Relaxed crystal structures

Cs2TiCl6 (Fm-3m), relaxed in HSEsol:
{"group": "Fm-3m", "cell": {"a": 10.244}, "sites": [["Cs", "8c", 0.25, 0.25, 0.25], ["Ti", "4a", 0, 0, 0], ["Cl", "24e", 0.2271, 0, 0]]}

Cs2ZrCl6 (Fm-3m), relaxed in HSEsol:
{"group": "Fm-3m", "cell": {"a": 10.412}, "sites": [["Cs", "8c", 0.25, 0.25, 0.25], ["Zr", "4a", 0, 0, 0], ["Cl", "24e", 0.2357, 0, 0]]}

Cs2ThCl6 (Fm-3m), relaxed in HSEsol:
{"group": "Fm-3m", "cell": {"a": 10.745}, "sites": [["Cs", "8c", 0.25, 0.25, 0.25], ["Th", "4a", 0, 0, 0], ["Cl", "24e", 0.2475, 0, 0]]}

Cs2ThBr6 (Fm-3m), relaxed in HSEsol:
{"group": "Fm-3m", "cell": {"a": 11.201}, "sites": [["Cs", "8c", 0.25, 0.25, 0.25], ["Th", "4a", 0, 0, 0], ["Br", "24e", 0.2511, 0, 0]]}

Cs2SnCl6 (Fm-3m), relaxed in HSEsol:
{"group": "Fm-3m", "cell": {"a": 10.398}, "sites": [["Cs", "8c", 0.25, 0.25, 0.25], ["Sn", "4a", 0, 0, 0], ["Cl", "24e", 0.2336, 0, 0]]}
